Relaxed structures from a DFT study of the Σ5 (001) twist grain boundary in rock-salt TiN

They can include metastable forms and reference structures, such as a clean host or a free molecule. Learned potentials proposed many of the starting structures, and made any amorphous part.

The cleaved cell (58 N and 58 Ti atoms), relaxed in r2SCAN:
116
Lattice="6.6917 0 0 0 6.6917 0 0 0 38.5647" pbc="T T F"
N 2.006 0.668 7.574
N 6.026 2.008 7.574
N 3.346 3.348 7.57
N 0.666 4.688 7.574
N 4.686 6.027 7.574
Ti 0 0.002 7.739
Ti 4.018 1.341 7.743
Ti 1.339 2.675 7.743
Ti 5.353 4.02 7.743
Ti 2.674 5.355 7.743
N 0 0.002 9.736
N 4.016 1.34 9.727
N 1.338 2.678 9.727
N 5.354 4.017 9.727
N 2.676 5.356 9.727
Ti 2.006 0.669 9.75
Ti 6.025 2.007 9.75
Ti 3.346 3.348 9.751
Ti 0.667 4.688 9.75
Ti 4.686 6.027 9.75
Ti 4.016 1.34 11.819
Ti 1.338 2.677 11.819
Ti 5.354 4.018 11.819
Ti 2.676 5.356 11.819
Ti 0 0.002 11.88
N 2.008 0.673 11.866
N 6.021 2.01 11.866
N 3.346 3.348 11.861
N 0.671 4.686 11.866
N 4.684 6.023 11.866
N 0 0.002 13.976
Ti 2.031 0.705 13.989
N 4.021 1.336 13.961
Ti 5.989 2.033 13.989
N 1.334 2.673 13.961
Ti 3.346 3.348 13.996
N 5.358 4.023 13.961
Ti 0.703 4.662 13.989
N 2.671 5.36 13.961
Ti 4.661 5.991 13.989
Ti 0 0.002 15.958
N 3.346 3.348 16.03
N 2.023 0.698 16.091
Ti 4.069 1.315 16.078
N 5.996 2.025 16.091
Ti 1.313 2.624 16.078
Ti 5.379 4.071 16.078
N 0.696 4.671 16.091
Ti 2.623 5.381 16.078
N 4.669 5.998 16.091
N 4.451 0.879 18.273
Ti 2.422 1.081 18.296
N 0.877 2.243 18.273
Ti 5.613 2.424 18.296
Ti 1.079 4.272 18.296
N 5.815 4.452 18.273
Ti 4.27 5.615 18.296
N 2.241 5.817 18.273
Ti 4.713 0.673 20.391
N 2.672 1.346 20.39
Ti 0.671 1.981 20.391
N 5.348 2.674 20.39
N 1.344 4.022 20.39
Ti 6.021 4.715 20.391
N 4.02 5.349 20.39
Ti 1.979 6.023 20.391
N 0 0.002 20.451
Ti 3.346 3.348 20.504
N 4.681 0.675 22.512
Ti 2.664 1.331 22.488
N 0.673 2.013 22.512
Ti 5.363 2.666 22.488
N 3.346 3.348 22.51
Ti 1.329 4.03 22.488
N 6.019 4.682 22.512
Ti 4.028 5.365 22.488
N 2.011 6.021 22.512
Ti 0 0.002 22.559
N 0 0.002 24.621
Ti 4.679 0.669 24.626
N 2.669 1.34 24.634
Ti 0.667 2.015 24.626
N 5.354 2.671 24.634
Ti 3.346 3.348 24.615
N 1.338 4.024 24.634
Ti 6.025 4.681 24.626
N 4.023 5.356 24.634
Ti 2.013 6.027 24.626
Ti 0 0.002 26.674
N 4.679 0.674 26.738
N 0.672 2.015 26.738
N 3.346 3.348 26.749
N 6.02 4.681 26.738
N 2.013 6.021 26.738
Ti 2.657 1.331 26.786
Ti 5.363 2.659 26.786
Ti 1.329 4.037 26.786
Ti 4.035 5.365 26.786
N 0 0.002 28.787
Ti 3.346 3.348 28.783
Ti 4.741 0.64 28.861
N 2.671 1.349 28.884
Ti 0.638 1.953 28.861
N 5.345 2.673 28.884
N 1.347 4.023 28.884
Ti 6.054 4.743 28.861
N 4.021 5.347 28.884
Ti 1.951 6.056 28.861
Ti 2.499 1.17 30.865
Ti 5.523 2.501 30.865
Ti 1.169 4.195 30.865
Ti 4.193 5.525 30.865
N 4.507 0.78 30.995
N 0.778 2.187 30.995
N 5.914 4.508 30.995
N 2.185 5.916 30.995
